Computed properties of CdHgZn2P2Br2 (Pmm2)

This crystal was derived from HgZnPBr (Pmm2; itself a randomly generated crystal) by making a 1 + 1 superlattice of Hg and Cd (010) planes (on the ordered crystal's own axes).

We optimised the atoms and lattice with plane-wave r2SCAN in VASP, keeping the symmetry. We then ran the hybrid PBE0@PBE (GPAW) and PBEsol+SOC (VASP) on the result. For comparison we relaxed it with PBEsol (GPAW).

Computing times, on virtual CPUs of a shared Intel Xeon server
Method | k-points | One run
r2SCAN (VASP) | 6×5×3 | not given
r2SCAN (GPAW) | 6×5×3 | 4.1 min on 6 CPUs
PBEsol (GPAW) | 6×5×3 | 2.3 min on 2 CPUs
PBEsol+SOC (VASP) | 6×5×3 | not given
GLLB-SC (GPAW) | 6×5×3 | 81 s on 2 CPUs
PBE0@PBE (GPAW) | 4×3×2 | 3.3 min on 2 CPUs
One run is the wall time to compute the 8-atom cell from scratch, at fixed geometry with those k-points, plus any analysis of its bands, orbitals and charges, which differs between methods.

The formation energy's elemental references include the Br2 molecule and orthorhombic P.

Property | Method and value
Band gap (eV) | r2SCAN gives 1.71, PBE0@PBE gives 2.80, PBEsol gives 1.22, PBEsol+SOC gives 1.25
Formation energy (eV/atom) | r2SCAN gives −0.494, PBEsol gives −0.380
Volume per atom (Å³) | r2SCAN gives 26.59, PBEsol gives 25.83
Harmonic-mean electron mass (m_e) | r2SCAN gives 0.191, PBEsol gives 0.155, PBEsol+SOC gives 0.157

In r2SCAN the gap is indirect.

At 0 K, the machine-learned potential PET-OMAD-S finds no imaginary vibration in a supercell of 32 atoms.

data_CdHgZn2P2Br2
_symmetry_space_group_name_H-M 'Pmm2'
_symmetry_Int_Tables_number 25
_cell_length_a 4.095
_cell_length_b 8.761
_cell_length_c 5.93
_cell_angle_alpha 90
_cell_angle_beta 90
_cell_angle_gamma 90
loop_
_atom_site_label
_atom_site_fract_x
_atom_site_fract_y
_atom_site_fract_z
P1 0 0.2387 0.6991
Zn1 0.5 0.2607 0.8756
Br1 0.5 0 0.1492
Br2 0.5 0.5 0.1367
Cd1 0 0 0.4702
Hg1 0 0.5 0.5669

Zn has 2 Br at 2.61 to 2.80 and 2 P at 2.31 Å; Cd has 2 Br at 2.80 and 2 P at 2.49 Å.